Relaxed structures from a DFT study of an adatom of Mo on free-standing monolayer phosphorene

They can include metastable forms and reference structures, such as a clean host or a free molecule. Learned potentials proposed many of the starting structures, and made any amorphous part.

A slab (MoP144, charge -2), relaxed in HSE06:
145
Lattice="19.7035 0 0 0 27.4992 0 0 0 18" pbc="T T F"
P 16.245 27.251 7.093
P 18.073 2.678 7.447
P 14.773 25.626 7.391
P 13.082 27.042 7.43
P 11.474 2.744 7.509
P 16.424 4.157 7.528
P 11.432 25.588 7.486
P 9.795 27.06 7.494
P 4.932 2.702 7.641
P 14.749 2.717 7.59
P 8.192 2.752 7.555
P 0.059 4.086 7.605
P 6.539 4.206 7.593
P 9.836 4.214 7.557
P 13.126 4.2 7.557
P 1.64 7.238 7.602
P 4.92 7.276 7.593
P 8.208 7.303 7.57
P 11.494 7.303 7.568
P 14.779 7.275 7.559
P 18.065 7.251 7.577
P 0.006 8.715 7.586
P 3.266 8.727 7.593
P 16.432 8.73 7.569
P 6.555 8.758 7.577
P 9.852 8.772 7.568
P 13.148 8.757 7.569
P 1.643 11.863 7.569
P 4.926 11.866 7.567
P 8.215 11.871 7.563
P 11.505 11.871 7.562
P 14.79 11.868 7.563
P 18.07 11.864 7.565
P 0.005 13.335 7.566
P 3.283 13.334 7.566
P 6.569 13.336 7.562
P 9.861 13.338 7.56
P 13.15 13.338 7.561
P 16.432 13.336 7.565
P 1.644 16.467 7.568
P 4.933 16.451 7.56
P 8.225 16.452 7.559
P 11.514 16.458 7.56
P 14.8 16.47 7.569
P 18.07 16.474 7.576
P 0.007 17.942 7.575
P 3.294 17.928 7.562
P 6.578 17.918 7.558
P 9.868 17.922 7.558
P 13.153 17.932 7.56
P 16.434 17.947 7.578
P 1.648 21.033 7.573
P 4.923 21.016 7.567
P 8.219 21.024 7.563
P 11.529 21.047 7.57
P 14.837 21.104 7.6
P 18.074 21.079 7.617
P 0.018 22.533 7.609
P 3.288 22.502 7.592
P 6.566 22.485 7.567
P 9.864 22.491 7.556
P 13.161 22.53 7.565
P 8.159 25.592 7.551
P 18.018 25.962 7.615
P 6.534 27.072 7.613
P 3.24 4.105 7.693
P 16.476 22.588 7.66
P 1.58 25.675 7.734
P 4.857 25.653 7.674
P 1.637 2.569 7.834
P 3.228 27.119 7.809
P 19.701 27.26 7.902
P 16.346 0.421 9.191
P 13.064 0.36 9.513
P 17.934 1.818 9.496
P 9.838 0.408 9.559
P 11.474 1.849 9.553
P 14.699 1.798 9.639
P 8.237 1.89 9.614
P 16.421 4.94 9.627
P 9.852 5.019 9.641
P 13.122 5.001 9.633
P 14.795 6.433 9.628
P 8.213 6.489 9.648
P 11.494 6.486 9.645
P 9.856 9.59 9.644
P 13.144 9.58 9.644
P 16.426 9.565 9.646
P 1.637 11.039 9.649
P 4.922 11.048 9.646
P 14.792 11.042 9.64
P 18.066 11.034 9.643
P 8.212 11.057 9.641
P 11.504 11.053 9.64
P 0.006 14.166 9.643
P 3.288 14.165 9.64
P 6.576 14.162 9.637
P 9.865 14.163 9.634
P 13.151 14.165 9.636
P 16.43 14.165 9.642
P 1.648 15.635 9.644
P 4.933 15.63 9.636
P 8.221 15.629 9.634
P 11.508 15.632 9.635
P 14.79 15.635 9.643
P 3.29 18.741 9.64
P 6.581 18.733 9.635
P 9.874 18.746 9.633
P 13.163 18.762 9.634
P 4.939 20.202 9.643
P 8.222 20.203 9.637
P 11.514 20.22 9.642
P 6.571 23.296 9.645
P 9.869 23.325 9.623
P 13.181 23.436 9.606
P 8.206 24.77 9.627
P 11.479 24.829 9.578
P 14.829 24.911 9.552
P 6.625 0.418 9.672
P 5.025 1.895 9.712
P 19.677 4.94 9.68
P 3.296 4.995 9.736
P 6.571 5.024 9.67
P 1.615 6.421 9.687
P 18.051 6.421 9.658
P 4.922 6.485 9.679
P 0.001 9.564 9.657
P 3.282 9.574 9.661
P 6.57 9.586 9.65
P 18.07 15.636 9.65
P 0.012 18.756 9.661
P 16.428 18.765 9.663
P 1.657 20.221 9.655
P 14.794 20.242 9.665
P 18.077 20.228 9.692
P 0.037 23.249 9.736
P 3.258 23.296 9.677
P 4.915 24.747 9.706
P 16.355 23.328 9.781
P 1.609 24.796 9.779
P 3.373 0.466 9.892
Mo 18.442 26.935 9.926
P 1.76 1.921 10.033
P 18.095 24.648 10.089
P 0.583 0.287 10.907

A slab (MoP144, charge -2), relaxed in HSE06:
145
Lattice="19.7035 0 0 0 27.4992 0 0 0 18" pbc="T T F"
P 0.056 27.069 7.417
P 16.359 27.166 7.365
P 18.061 25.726 7.572
P 14.787 25.656 7.75
P 18.107 2.824 7.927
P 1.62 25.503 7.922
P 11.461 25.617 7.929
P 13.109 27.081 7.887
P 6.59 17.925 8.049
P 4.95 21.023 8.023
P 8.263 21.003 8.007
P 11.572 21.04 8.026
P 3.315 22.507 8.031
P 6.615 22.474 7.988
P 9.904 22.482 7.983
P 13.207 22.52 7.991
P 16.507 22.568 8.036
P 4.969 25.546 8.021
P 8.205 25.562 7.999
P 9.812 27.069 8.038
P 16.376 4.184 8.116
P 3.298 4.315 8.059
P 19.661 4.382 8.062
P 1.604 7.33 8.144
P 18.006 7.346 8.105
P 16.348 8.796 8.132
P 19.665 8.806 8.114
P 1.638 11.88 8.114
P 4.927 11.875 8.126
P 8.214 11.874 8.135
P 11.488 11.873 8.132
P 14.766 11.882 8.125
P 18.051 11.885 8.113
P 3.285 13.345 8.104
P 6.573 13.341 8.111
P 9.853 13.346 8.115
P 13.125 13.348 8.114
P 19.699 13.349 8.102
P 16.409 13.352 8.107
P 1.653 16.467 8.082
P 4.944 16.459 8.071
P 8.236 16.461 8.073
P 11.524 16.462 8.079
P 14.803 16.463 8.084
P 18.081 16.47 8.09
P 0.017 17.941 8.077
P 3.302 17.929 8.056
P 9.882 17.928 8.053
P 13.166 17.933 8.059
P 16.441 17.937 8.074
P 1.638 21.079 8.068
P 14.868 21.082 8.056
P 18.102 21.064 8.073
P 0.001 22.56 8.15
P 3.262 26.965 8.148
P 6.57 27.06 8.113
P 11.437 2.661 8.2
P 14.793 2.655 8.199
P 1.606 2.916 8.228
P 13.116 4.09 8.239
P 8.176 7.246 8.22
P 11.468 7.244 8.217
P 4.935 7.305 8.191
P 14.74 7.286 8.162
P 9.825 8.704 8.198
P 13.088 8.734 8.179
P 3.279 8.767 8.154
P 6.582 8.765 8.172
P 9.762 4.107 8.274
P 8.118 2.618 8.36
P 6.423 4.011 8.448
P 4.687 2.634 8.48
P 16.697 0.325 9.448
Mo 18.935 26.849 9.628
P 18.208 1.785 9.88
P 14.896 24.944 9.897
P 13.17 0.234 10.015
P 9.917 23.319 10.048
P 13.25 23.462 10.014
P 11.528 24.826 10.006
P 3.241 5.11 10.142
P 3.312 18.768 10.123
P 6.601 18.767 10.117
P 9.896 18.774 10.119
P 13.182 18.782 10.125
P 16.443 18.773 10.149
P 1.677 20.242 10.14
P 4.957 20.235 10.111
P 8.248 20.233 10.1
P 11.539 20.246 10.111
P 14.818 20.258 10.135
P 3.32 23.317 10.096
P 6.618 23.274 10.066
P 16.472 23.435 10.117
P 1.627 24.772 10.067
P 4.989 24.755 10.098
P 8.247 24.759 10.073
P 6.428 0.304 10.175
P 9.853 0.254 10.165
P 14.931 1.562 10.171
P 11.519 1.702 10.203
P 16.425 4.999 10.198
P 19.621 5.063 10.187
P 14.759 6.438 10.234
P 1.569 6.538 10.224
P 17.998 6.542 10.183
P 3.269 9.608 10.22
P 6.562 9.613 10.236
P 13.119 9.603 10.238
P 16.393 9.612 10.209
P 19.678 9.61 10.197
P 1.624 11.074 10.196
P 4.915 11.076 10.211
P 8.208 11.078 10.223
P 11.476 11.067 10.217
P 14.754 11.08 10.21
P 18.038 11.079 10.195
P 0.008 14.186 10.175
P 3.293 14.19 10.172
P 6.579 14.195 10.175
P 9.863 14.197 10.179
P 13.142 14.193 10.182
P 16.426 14.189 10.179
P 1.65 15.656 10.164
P 4.935 15.66 10.158
P 8.221 15.665 10.16
P 11.506 15.666 10.165
P 14.787 15.659 10.168
P 18.071 15.655 10.172
P 0.03 18.777 10.152
P 18.085 20.239 10.155
P 8.137 1.639 10.343
P 9.814 4.964 10.331
P 13.123 4.959 10.292
P 8.176 6.447 10.314
P 11.472 6.424 10.296
P 4.896 6.546 10.282
P 9.837 9.596 10.251
P 0.064 23.244 10.291
P 3.233 27.359 10.325
P 1.748 2.579 10.41
P 6.494 5.019 10.429
P 3.97 1.975 10.509
P 1.115 0.467 10.588
P 18.184 24.734 10.635

A slab (MoP144, charge -1, net moment 1 μB), relaxed in HSE06:
145
Lattice="19.7035 0 0 0 27.4992 0 0 0 18" pbc="T T F"
P 16.287 27.202 7.228
P 14.776 25.612 7.524
P 18.044 25.858 7.543
P 13.087 27.031 7.526
P 8.19 2.746 7.62
P 11.468 2.742 7.592
P 18.057 2.674 7.634
P 9.831 4.214 7.634
P 13.117 4.204 7.645
P 8.166 25.582 7.628
P 11.438 25.574 7.576
P 9.803 27.053 7.566
P 4.928 2.698 7.706
P 14.737 2.72 7.673
P 0.033 4.104 7.719
P 6.536 4.202 7.665
P 16.41 4.161 7.654
P 1.632 7.26 7.715
P 4.911 7.287 7.697
P 8.199 7.309 7.677
P 11.485 7.31 7.678
P 14.769 7.289 7.682
P 18.056 7.267 7.702
P 3.261 8.745 7.714
P 16.421 8.745 7.702
P 19.699 8.733 7.715
P 6.548 8.767 7.696
P 9.842 8.779 7.688
P 13.136 8.769 7.694
P 1.634 11.872 7.725
P 4.917 11.875 7.719
P 8.205 11.878 7.713
P 11.494 11.879 7.715
P 14.779 11.876 7.72
P 18.06 11.873 7.725
P 3.274 13.343 7.73
P 6.56 13.345 7.723
P 9.85 13.346 7.721
P 13.138 13.346 7.726
P 16.421 13.345 7.733
P 19.699 13.343 7.735
P 1.633 16.465 7.749
P 4.922 16.453 7.734
P 8.214 16.451 7.73
P 11.502 16.455 7.733
P 14.789 16.466 7.748
P 3.281 17.926 7.739
P 6.568 17.918 7.73
P 9.858 17.92 7.727
P 13.142 17.928 7.736
P 4.915 21.005 7.719
P 8.211 21.011 7.707
P 11.52 21.032 7.719
P 3.285 22.495 7.735
P 6.56 22.473 7.695
P 9.857 22.478 7.684
P 13.155 22.512 7.702
P 4.873 25.634 7.742
P 6.541 27.067 7.666
P 0 27.218 7.735
P 3.241 4.112 7.764
P 18.063 16.47 7.758
P 16.425 17.941 7.761
P 19.701 17.941 7.763
P 1.617 21.059 7.766
P 14.82 21.074 7.759
P 18.073 21.07 7.797
P 16.459 22.558 7.805
P 19.692 22.555 7.836
P 1.597 25.651 7.779
P 3.242 27.105 7.843
P 1.63 2.595 7.865
P 16.338 0.459 9.318
P 13.042 0.347 9.604
P 9.832 0.401 9.634
P 11.461 1.85 9.639
P 6.626 0.406 9.729
P 14.659 1.799 9.725
P 17.931 1.843 9.672
P 8.233 1.884 9.681
P 6.564 5.006 9.749
P 9.841 5.003 9.725
P 13.11 4.994 9.729
P 16.403 4.957 9.74
P 14.771 6.44 9.747
P 8.203 6.474 9.746
P 11.479 6.473 9.747
P 9.86 23.34 9.74
P 13.156 23.434 9.736
P 8.206 24.79 9.718
P 11.469 24.841 9.679
P 14.814 24.896 9.682
P 5.028 1.887 9.778
P 3.289 4.987 9.817
P 19.68 4.952 9.788
P 1.62 6.428 9.792
P 18.044 6.428 9.774
P 4.919 6.47 9.773
P 3.276 9.567 9.792
P 6.561 9.575 9.778
P 9.845 9.578 9.773
P 13.131 9.572 9.777
P 16.415 9.562 9.783
P 19.697 9.561 9.793
P 1.632 11.034 9.797
P 4.916 11.04 9.791
P 8.202 11.045 9.785
P 11.49 11.044 9.786
P 14.777 11.036 9.79
P 18.057 11.031 9.795
P -0.001 14.159 9.816
P 3.281 14.16 9.809
P 6.566 14.16 9.802
P 9.852 14.159 9.801
P 13.136 14.159 9.806
P 16.419 14.159 9.814
P 1.64 15.629 9.822
P 4.924 15.628 9.809
P 8.21 15.627 9.806
P 11.495 15.628 9.808
P 14.778 15.629 9.82
P 18.06 15.629 9.828
P 3.286 18.746 9.815
P 6.574 18.741 9.804
P 0.007 18.755 9.847
P 9.861 18.753 9.8
P 13.142 18.757 9.808
P 16.415 18.759 9.843
P 1.652 20.222 9.839
P 4.932 20.211 9.804
P 8.213 20.213 9.792
P 11.501 20.225 9.8
P 14.776 20.232 9.832
P 3.285 23.318 9.803
P 6.574 23.316 9.762
P 4.932 24.779 9.797
Mo 18.49 26.857 9.799
P 3.377 0.458 9.923
P 18.064 20.222 9.867
P 16.33 23.307 9.918
P 1.643 24.816 9.862
P 1.775 1.929 10.031
P 0.07 23.258 9.965
P 18.062 24.576 10.379
P 0.57 0.261 10.772

A slab (MoP144, charge -2), relaxed in HSE06:
145
Lattice="19.7035 0 0 0 27.4992 0 0 0 18" pbc="T T F"
P 18.073 25.635 7.051
P 16.355 27.035 7.056
P 14.718 25.572 7.21
P 13.063 27.033 7.227
P 13.111 22.481 7.342
P 11.409 25.571 7.277
P 9.782 27.058 7.33
P 11.522 2.729 7.397
P 8.229 2.751 7.435
P 9.884 4.204 7.442
P 18.069 11.848 7.45
P 4.925 11.856 7.447
P 8.215 11.865 7.44
P 11.505 11.864 7.441
P 14.79 11.856 7.445
P 0.003 13.32 7.445
P 3.28 13.322 7.442
P 6.566 13.328 7.436
P 9.86 13.332 7.432
P 13.15 13.328 7.435
P 16.432 13.322 7.441
P 4.907 16.448 7.42
P 8.196 16.441 7.414
P 11.487 16.443 7.412
P 1.628 16.458 7.423
P 14.775 16.454 7.414
P 18.055 16.46 7.42
P 3.27 17.924 7.416
P 6.552 17.912 7.408
P 9.84 17.909 7.4
P 13.127 17.917 7.403
P 16.412 17.929 7.408
P 19.693 17.931 7.417
P 4.884 21.031 7.402
P 8.163 21.018 7.385
P 11.47 21.01 7.375
P 14.767 21.028 7.374
P 1.617 21.07 7.413
P 18.051 21.093 7.4
P 3.261 22.532 7.436
P 6.526 22.496 7.394
P 9.817 22.471 7.357
P 16.387 22.534 7.419
P 19.698 22.563 7.41
P 8.12 25.61 7.389
P 4.967 2.717 7.55
P 14.828 2.68 7.485
P 18.128 2.655 7.505
P 16.486 4.134 7.504
P 6.58 4.214 7.483
P 13.197 4.16 7.471
P 1.66 7.233 7.515
P 18.084 7.227 7.508
P 4.942 7.282 7.472
P 8.234 7.303 7.455
P 11.524 7.29 7.46
P 14.801 7.26 7.474
P 0.017 8.699 7.501
P 3.28 8.729 7.488
P 13.173 8.748 7.466
P 16.455 8.711 7.486
P 6.58 8.762 7.458
P 9.883 8.763 7.456
P 1.643 11.849 7.451
P 6.507 27.106 7.492
P 0.066 4.112 7.586
P 3.275 4.127 7.602
P 4.788 25.731 7.564
P 1.548 25.799 7.637
P 3.199 27.245 7.748
P 1.662 2.618 7.772
P 19.489 27.134 7.96
P 16.495 0.315 9.171
P 18.037 24.952 9.182
P 13.09 0.284 9.322
P 14.736 24.873 9.338
P 9.869 0.378 9.408
P 11.525 1.8 9.421
P 9.83 23.312 9.421
P 13.129 23.369 9.392
P 11.455 24.793 9.369
P 14.791 1.651 9.486
P 8.286 1.876 9.488
P 9.883 5.008 9.524
P 13.162 4.977 9.545
P 14.815 6.43 9.55
P 8.252 6.489 9.532
P 11.533 6.461 9.533
P 6.583 9.587 9.533
P 9.87 9.589 9.53
P 13.153 9.581 9.537
P 1.648 11.039 9.537
P 4.934 11.049 9.529
P 14.799 11.043 9.527
P 18.075 11.037 9.536
P 8.225 11.056 9.52
P 11.513 11.055 9.522
P 3.276 14.166 9.512
P 6.563 14.165 9.506
P 9.851 14.164 9.503
P 13.139 14.169 9.505
P 16.421 14.17 9.51
P 19.699 14.168 9.514
P 1.636 15.637 9.502
P 4.919 15.633 9.5
P 8.206 15.632 9.494
P 11.493 15.634 9.493
P 14.779 15.639 9.495
P 18.06 15.64 9.499
P 6.546 18.742 9.48
P 9.834 18.747 9.47
P 3.257 18.762 9.488
P 13.124 18.754 9.472
P 16.409 18.779 9.474
P 19.68 18.775 9.486
P 1.62 20.24 9.487
P 4.908 20.218 9.481
P 8.187 20.21 9.466
P 11.476 20.217 9.46
P 14.756 20.236 9.458
P 18.046 20.254 9.47
P 3.229 23.307 9.529
P 6.532 23.31 9.473
P 16.386 23.428 9.462
P 19.625 23.42 9.465
P 8.18 24.769 9.454
P 6.655 0.426 9.556
P 5.087 1.934 9.629
P 17.895 1.906 9.609
P 16.442 4.938 9.598
P 6.605 5.034 9.558
P 1.654 6.444 9.615
P 18.068 6.43 9.607
P 4.959 6.5 9.559
P 0.011 9.566 9.568
P 3.295 9.576 9.556
P 16.435 9.567 9.555
P 1.609 24.834 9.619
P 4.88 24.765 9.574
P 0.009 4.964 9.661
P 3.335 5.016 9.654
P 3.395 0.56 9.844
P 1.864 2.108 9.994
Mo 18.53 27.13 10.149
P 0.687 0.535 10.949

A slab (MoP144, charge +2), relaxed in r2SCAN+rVV10:
145
Lattice="19.7268 0 0 0 27.5215 0 0 0 18" pbc="T T F"
P 0 27.133 7.165
P 1.628 25.651 7.26
P 18.099 25.651 7.26
P 0 22.348 7.356
P 4.94 25.626 7.447
P 14.787 25.626 7.448
P 3.293 27.096 7.407
P 16.434 27.096 7.408
P 1.639 2.699 7.512
P 4.921 2.691 7.537
P 8.219 2.707 7.532
P 11.508 2.707 7.531
P 14.806 2.691 7.537
P 18.088 2.699 7.512
P 0 4.168 7.547
P 8.224 25.621 7.52
P 11.504 25.621 7.52
P 6.589 27.097 7.467
P 9.864 27.088 7.502
P 13.139 27.097 7.467
P 3.284 4.165 7.558
P 6.562 4.159 7.569
P 9.863 4.175 7.56
P 13.164 4.158 7.569
P 16.443 4.164 7.557
P 1.644 7.285 7.606
P 4.929 7.284 7.607
P 8.216 7.282 7.608
P 11.511 7.283 7.607
P 14.798 7.285 7.606
P 18.083 7.286 7.605
P 6.573 8.75 7.62
P 9.863 8.745 7.617
P 13.153 8.75 7.619
P 0 8.753 7.617
P 3.287 8.753 7.619
P 16.44 8.753 7.618
P 1.712 20.965 7.572
P 18.015 20.966 7.571
P 3.246 22.549 7.638
P 6.571 22.534 7.649
P 9.863 22.518 7.641
P 13.156 22.534 7.648
P 16.481 22.549 7.638
P 1.645 11.887 7.654
P 4.933 11.889 7.658
P 8.22 11.891 7.658
P 11.506 11.891 7.658
P 14.794 11.889 7.658
P 18.082 11.887 7.654
P 0 13.355 7.668
P 3.288 13.355 7.672
P 6.576 13.355 7.679
P 9.863 13.356 7.678
P 13.151 13.356 7.679
P 16.438 13.355 7.672
P 1.653 16.465 7.69
P 4.94 16.471 7.709
P 8.221 16.496 7.714
P 11.506 16.496 7.714
P 14.787 16.471 7.708
P 18.074 16.465 7.69
P 0 17.926 7.676
P 3.297 17.934 7.694
P 16.43 17.933 7.694
P 6.57 17.952 7.714
P 9.863 17.96 7.727
P 13.157 17.952 7.714
P 4.906 21.1 7.695
P 8.211 21.063 7.688
P 11.516 21.063 7.688
P 14.821 21.1 7.694
P 0 0.247 9.373
P 0 23.228 9.396
P 1.408 24.919 9.402
P 18.319 24.919 9.403
P 3.261 0.321 9.525
P 16.466 0.321 9.526
P 6.575 0.37 9.569
P 9.864 0.392 9.595
P 13.152 0.37 9.569
P 1.617 1.775 9.571
P 4.904 1.8 9.609
P 8.21 1.845 9.609
P 11.517 1.845 9.609
P 14.823 1.8 9.609
P 18.11 1.775 9.571
P 4.91 24.921 9.576
P 8.212 24.877 9.644
P 11.515 24.877 9.644
P 14.817 24.92 9.576
P 0 4.955 9.656
P 3.282 4.956 9.664
P 6.57 4.962 9.672
P 9.864 4.965 9.665
P 13.157 4.962 9.67
P 16.445 4.956 9.663
P 1.64 6.426 9.686
P 4.924 6.426 9.688
P 8.216 6.427 9.688
P 11.511 6.428 9.687
P 14.802 6.426 9.686
P 18.087 6.426 9.685
P 0 9.563 9.717
P 3.286 9.564 9.719
P 6.575 9.563 9.719
P 9.863 9.56 9.716
P 13.152 9.563 9.718
P 16.441 9.563 9.718
P 1.643 11.032 9.736
P 4.931 11.029 9.737
P 8.221 11.026 9.736
P 11.506 11.026 9.736
P 14.796 11.029 9.737
P 18.084 11.032 9.735
P 1.633 20.258 9.705
P 18.094 20.258 9.704
P 6.542 23.438 9.705
P 9.864 23.414 9.705
P 13.185 23.438 9.704
P 3.202 23.542 9.692
P 16.525 23.542 9.692
P 0 14.163 9.767
P 3.286 14.164 9.771
P 6.579 14.163 9.779
P 9.863 14.172 9.776
P 13.148 14.163 9.78
P 16.441 14.164 9.771
P 1.643 15.635 9.78
P 4.933 15.629 9.793
P 8.218 15.635 9.796
P 11.509 15.635 9.796
P 14.794 15.629 9.793
P 18.084 15.635 9.78
P 0 18.78 9.753
P 3.279 18.79 9.776
P 6.563 18.804 9.798
P 9.864 18.804 9.811
P 13.165 18.804 9.797
P 16.448 18.79 9.775
P 4.914 20.269 9.786
P 8.212 20.267 9.791
P 11.516 20.267 9.79
P 14.813 20.269 9.784
Mo 0 26.062 10.835

A slab (MoP144, charge +2), relaxed in rev-vdW-DF2:
145
Lattice="19.8523 0 0 0 27.2467 0 0 0 18" pbc="T T F"
P 1.635 25.396 7.233
P 18.218 25.396 7.233
P 0 26.899 7.155
P 0 22.14 7.273
P 4.967 25.367 7.424
P 14.886 25.367 7.423
P 3.309 26.862 7.408
P 16.544 26.862 7.407
P 1.652 2.672 7.527
P 18.201 2.672 7.527
P 1.727 20.735 7.492
P 18.126 20.735 7.491
P 8.275 25.362 7.494
P 11.577 25.362 7.493
P 6.628 26.861 7.467
P 9.926 26.853 7.501
P 13.224 26.861 7.465
P 4.952 2.65 7.571
P 8.272 2.665 7.569
P 11.58 2.665 7.568
P 14.901 2.65 7.569
P 6.605 4.138 7.613
P 13.247 4.138 7.612
P 0 4.162 7.573
P 3.312 4.156 7.589
P 9.926 4.156 7.606
P 16.54 4.156 7.587
P 1.656 7.188 7.633
P 4.962 7.185 7.639
P 8.268 7.18 7.644
P 11.584 7.18 7.643
P 14.89 7.185 7.637
P 18.197 7.188 7.632
P 0 8.677 7.629
P 3.31 8.678 7.634
P 6.617 8.673 7.64
P 9.926 8.665 7.638
P 13.235 8.673 7.639
P 16.542 8.677 7.633
P 1.656 11.738 7.634
P 4.966 11.74 7.642
P 8.274 11.741 7.645
P 11.578 11.741 7.644
P 14.886 11.74 7.64
P 18.197 11.738 7.634
P 0 13.23 7.63
P 3.311 13.23 7.637
P 6.62 13.23 7.649
P 9.926 13.231 7.648
P 13.232 13.23 7.648
P 16.542 13.23 7.635
P 1.664 16.275 7.623
P 4.974 16.277 7.647
P 14.878 16.277 7.646
P 18.189 16.275 7.622
P 0 17.76 7.6
P 3.321 17.765 7.618
P 6.611 17.786 7.644
P 13.241 17.786 7.643
P 16.531 17.765 7.616
P 8.263 20.838 7.616
P 11.589 20.838 7.615
P 4.94 20.873 7.619
P 14.912 20.873 7.618
P 3.268 22.347 7.573
P 6.613 22.336 7.583
P 9.926 22.319 7.575
P 13.239 22.336 7.581
P 16.584 22.347 7.572
P 8.274 16.307 7.653
P 11.578 16.307 7.653
P 9.926 17.797 7.658
P 0 0.254 9.392
P 0 22.945 9.364
P 1.419 24.659 9.395
P 18.433 24.659 9.395
P 3.269 0.287 9.57
P 6.613 0.331 9.614
P 13.239 0.331 9.613
P 16.583 0.287 9.568
P 9.926 0.352 9.641
P 1.63 1.784 9.621
P 18.222 1.784 9.62
P 8.264 24.636 9.642
P 11.588 24.636 9.642
P 4.939 24.68 9.577
P 14.913 24.68 9.576
P 4.931 1.785 9.674
P 8.261 1.83 9.676
P 11.592 1.83 9.675
P 14.921 1.785 9.672
P 0 4.891 9.722
P 3.301 4.891 9.733
P 9.926 4.897 9.748
P 16.551 4.891 9.732
P 0 18.574 9.711
P 3.299 18.583 9.733
P 16.553 18.583 9.732
P 1.643 20.075 9.659
P 4.944 20.086 9.744
P 14.908 20.087 9.743
P 18.209 20.075 9.658
P 9.926 23.149 9.686
P 6.583 23.173 9.686
P 13.269 23.173 9.685
P 3.226 23.268 9.68
P 16.626 23.268 9.679
P 6.61 4.894 9.752
P 13.242 4.894 9.751
P 1.65 6.386 9.753
P 4.955 6.385 9.761
P 8.267 6.384 9.765
P 11.586 6.384 9.764
P 14.897 6.385 9.759
P 18.202 6.386 9.753
P 0 9.461 9.758
P 3.307 9.461 9.763
P 6.616 9.46 9.768
P 9.926 9.455 9.766
P 13.236 9.46 9.766
P 16.546 9.461 9.762
P 8.274 10.946 9.77
P 11.579 10.946 9.769
P 1.653 10.954 9.762
P 4.962 10.951 9.768
P 14.89 10.951 9.767
P 18.199 10.954 9.762
P 0 14.013 9.756
P 3.306 14.013 9.763
P 6.622 14.012 9.777
P 9.926 14.023 9.774
P 13.231 14.012 9.775
P 16.546 14.013 9.762
P 1.653 15.508 9.757
P 4.965 15.501 9.776
P 8.27 15.51 9.78
P 11.583 15.51 9.779
P 14.888 15.501 9.774
P 18.199 15.508 9.756
P 6.604 18.599 9.762
P 9.926 18.602 9.777
P 13.249 18.599 9.761
P 8.262 20.087 9.753
P 11.59 20.087 9.752
Mo 0 25.776 10.845

A slab (MoP144, charge +1, net moment 1 μB), relaxed in rev-vdW-DF2:
145
Lattice="19.8523 0 0 0 27.2467 0 0 0 18" pbc="T T F"
P 1.662 25.395 7.211
P 18.191 25.396 7.212
P 0 26.88 7.177
P 0 22.216 7.416
P 4.986 25.353 7.439
P 14.866 25.353 7.439
P 3.341 26.869 7.38
P 16.511 26.87 7.378
P 8.283 25.35 7.527
P 11.569 25.35 7.526
P 6.64 26.856 7.487
P 9.926 26.853 7.528
P 13.212 26.856 7.487
P 4.954 2.65 7.599
P 1.646 2.659 7.577
P 8.271 2.663 7.592
P 11.581 2.663 7.591
P 14.897 2.65 7.598
P 18.206 2.659 7.576
P 3.304 4.146 7.631
P 6.606 4.145 7.639
P 13.245 4.146 7.638
P 16.548 4.146 7.63
P 0 4.153 7.613
P 9.926 4.161 7.628
P 1.69 20.78 7.575
P 8.265 20.825 7.638
P 11.588 20.825 7.638
P 18.163 20.78 7.575
P 3.279 22.342 7.614
P 6.616 22.331 7.609
P 9.926 22.317 7.603
P 13.237 22.332 7.609
P 16.574 22.343 7.615
P 1.656 7.192 7.697
P 4.961 7.189 7.696
P 8.269 7.185 7.697
P 11.583 7.185 7.697
P 14.891 7.189 7.696
P 18.196 7.192 7.697
P 0 8.681 7.7
P 3.31 8.684 7.703
P 6.617 8.681 7.706
P 9.926 8.677 7.707
P 13.235 8.681 7.706
P 16.543 8.684 7.703
P 1.656 11.74 7.708
P 4.967 11.74 7.713
P 8.274 11.74 7.717
P 11.578 11.74 7.716
P 14.886 11.74 7.713
P 18.196 11.74 7.708
P 0 13.231 7.706
P 3.312 13.232 7.71
P 6.62 13.235 7.716
P 9.926 13.236 7.715
P 13.232 13.235 7.716
P 16.541 13.232 7.709
P 1.659 16.289 7.682
P 4.969 16.289 7.695
P 8.272 16.307 7.701
P 11.581 16.307 7.701
P 14.883 16.289 7.695
P 18.193 16.289 7.682
P 0 17.776 7.683
P 3.316 17.78 7.686
P 6.612 17.795 7.693
P 9.926 17.8 7.697
P 13.241 17.796 7.693
P 16.537 17.78 7.686
P 4.944 20.861 7.657
P 14.909 20.862 7.657
P 0 0.208 9.402
P 1.527 24.684 9.368
P 18.326 24.685 9.369
P 3.288 0.265 9.548
P 16.563 0.266 9.546
P 0 23.061 9.54
P 6.621 0.325 9.636
P 13.231 0.325 9.635
P 4.962 24.688 9.602
P 14.891 24.688 9.602
P 9.926 0.349 9.668
P 1.628 1.738 9.658
P 18.224 1.738 9.657
P 4.932 1.777 9.692
P 8.263 1.836 9.696
P 11.589 1.836 9.695
P 14.92 1.778 9.691
P 1.647 20.084 9.733
P 18.206 20.084 9.733
P 9.926 23.131 9.713
P 6.593 23.161 9.71
P 13.26 23.161 9.71
P 3.253 23.259 9.718
P 16.6 23.26 9.718
P 8.272 24.633 9.676
P 11.581 24.633 9.676
P 0 4.878 9.759
P 3.303 4.878 9.773
P 6.612 4.878 9.781
P 9.926 4.879 9.774
P 13.24 4.878 9.78
P 16.549 4.877 9.773
P 1.651 6.374 9.809
P 4.957 6.374 9.809
P 8.269 6.373 9.811
P 11.583 6.373 9.81
P 14.895 6.373 9.809
P 18.201 6.374 9.808
P 0 9.46 9.826
P 3.308 9.46 9.83
P 6.617 9.456 9.833
P 9.926 9.453 9.834
P 13.236 9.456 9.832
P 16.544 9.46 9.829
P 8.273 10.95 9.839
P 11.58 10.95 9.839
P 1.654 10.954 9.831
P 4.964 10.953 9.836
P 14.888 10.953 9.836
P 18.198 10.954 9.831
P 0 14.024 9.825
P 3.309 14.024 9.83
P 6.621 14.026 9.837
P 9.926 14.033 9.835
P 13.232 14.026 9.837
P 16.544 14.024 9.83
P 1.654 15.517 9.812
P 4.964 15.518 9.824
P 8.27 15.527 9.828
P 11.582 15.527 9.828
P 14.889 15.518 9.823
P 18.198 15.517 9.812
P 0 18.588 9.795
P 3.303 18.595 9.799
P 6.61 18.605 9.809
P 9.926 18.605 9.813
P 13.243 18.605 9.809
P 16.55 18.595 9.799
P 4.951 20.098 9.788
P 8.267 20.099 9.781
P 11.586 20.099 9.781
P 14.902 20.098 9.788
Mo 0.001 25.664 10.823
